Relaxed surfaces of CoTe2 (Pnnm)

Miller indices refer to the conventional cell with roughly a = 5.3 Å, b = 6.3 Å, c = 3.9 Å. A slab's termination, or an adsorbate's site, needn't be the most stable one. Unless it was free, the lattice is the bulk crystal's, which may come from another functional.

A (120) slab (16 Co and 32 Te atoms, net moment 12 μB), relaxed in r2SCAN:
48
Lattice="7.8758 0 0 0 12.4297 0 0 0 25.2301" pbc="T T F"
Te 1.969 10.686 8.247
Te 0.032 4.491 8.397
Te 3.906 4.491 8.397
Te 1.969 7.434 8.4
Te 5.907 7.446 8.396
Te 4.079 1.635 8.527
Te 7.735 1.635 8.527
Te 5.907 10.688 8.462
Co 0.004 9.08 8.747
Co 3.934 9.08 8.747
Co 1.969 0.691 9.32
Co 5.907 5.236 9.945
Co 1.969 5.249 9.951
Te 5.907 11.941 11.091
Co 3.941 1.295 11.17
Co 7.872 1.295 11.17
Te 5.907 3.031 11.249
Te 0.025 8.927 11.171
Te 3.913 8.927 11.171
Te 1.969 3.07 11.254
Te 0.008 6.018 11.409
Te 3.93 6.018 11.409
Te 1.969 11.988 11.42
Co 1.969 9.751 12.641
Co 5.907 9.799 12.589
Te 3.946 1.101 13.822
Te 7.868 1.101 13.822
Te 5.907 7.561 13.81
Te 5.907 4.05 13.976
Te 1.969 4.088 13.981
Co 0.004 5.824 14.06
Co 3.934 5.824 14.06
Te 1.969 7.609 14.139
Te 3.962 10.622 14.059
Te 7.851 10.622 14.059
Co 1.969 1.883 15.286
Co 5.907 1.87 15.279
Co 5.907 6.429 15.91
Co 3.942 10.47 16.483
Co 7.871 10.47 16.483
Te 0.141 5.485 16.703
Te 3.797 5.485 16.703
Te 3.97 2.628 16.833
Te 7.844 2.628 16.833
Te 1.969 8.861 16.768
Te 1.969 12.103 16.834
Te 5.907 12.115 16.83
Te 5.907 8.863 16.983

A (120) slab (8 Co and 16 Te atoms, net moment 6.1 μB), relaxed in r2SCAN with the first 7 atoms held:
24
Lattice="3.9379 0 0 0 12.4297 0 0 0 25.4987" pbc="T T F"
Co 1.969 5.206 11.378
Te 0 8.936 12.615
Co 0 1.276 12.749
Te 1.969 11.982 12.717
Te 1.969 2.998 12.781
Te 0 6.044 12.884
Co 1.969 9.775 14.121
Te 1.969 2.848 7.149
Te 0 0.018 7.24
Te 1.969 6.105 7.214
Co 0 4.473 7.51
Co 1.969 0.726 8.772
Te 1.969 7.412 9.832
Te 1.969 10.876 9.914
Te 0 4.371 9.962
Co 0 9.161 10.068
Te 0 1.489 10.182
Co 0 5.882 15.338
Te 0 1.019 15.362
Te 1.969 4.229 15.554
Te 0 10.523 15.631
Te 1.969 7.561 15.696
Co 1.969 1.942 16.741
Te 0 2.082 18.33

A (010) slab (4 Co and 8 Te atoms, net moment 3.9 μB), relaxed in r2SCAN:
12
Lattice="3.9379 0 0 0 5.3284 0 0 0 25.5751" pbc="T T F"
Te 1.969 1.388 7.08
Co 0 0.049 8.104
Te 1.969 3.815 8.719
Te 0 1.202 10.363
Co 1.969 2.682 11.175
Te 0 4.185 12.036
Te 1.969 1.52 13.539
Co 0 0.018 14.4
Te 1.969 3.866 15.212
Te 0 1.151 16.857
Co 1.969 2.713 17.471
Te 0 4.052 18.495

A (101) slab (8 Co and 16 Te atoms, net moment 8 μB), relaxed in r2SCAN:
24
Lattice="6.3975 0 0 0 6.6256 0 0 0 25.1522" pbc="T T F"
Te 5.512 0.002 7.087
Te 4.084 3.315 7.087
Co 6.322 2.316 7.939
Co 3.274 5.629 7.939
Te 2.338 1.427 8.385
Te 0.861 4.74 8.385
Te 5.53 2.319 10.344
Te 4.066 5.632 10.344
Co 3.198 1.375 10.983
Co 0.001 4.687 10.983
Te 0.862 0.438 11.666
Te 2.337 3.751 11.666
Te 4.061 1.326 13.486
Te 5.535 4.638 13.486
Co -0.001 0.389 14.17
Co 3.199 3.702 14.17
Te 0.868 2.757 14.808
Te 2.331 6.07 14.808
Te 5.537 0.337 16.767
Te 4.059 3.649 16.767
Co 0.075 2.761 17.213
Co 3.123 6.074 17.213
Te 2.314 1.762 18.066
Te 0.885 5.075 18.066

A (110) slab (6 Co and 12 Te atoms, net moment 3.5 μB), relaxed in r2SCAN:
18
Lattice="3.9379 0 0 0 8.3259 0 0 0 25.8439" pbc="T T F"
Te 0 7.517 7.294
Te 1.969 1.855 8.129
Co 0 3.377 8.988
Co 1.969 7.637 8.969
Te 1.969 5.043 9.294
Te 0 7.882 10.557
Te 0 2.366 11.279
Te 1.969 5.189 12.289
Co 1.969 2.657 12.922
Co 0 6.82 12.922
Te 1.969 0.125 13.555
Te 0 2.949 14.565
Te 0 5.759 15.287
Te 1.969 0.271 16.55
Co 0 1.937 16.856
Co 1.969 6.004 16.874
Te 1.969 3.459 17.715
Te 0 6.124 18.55
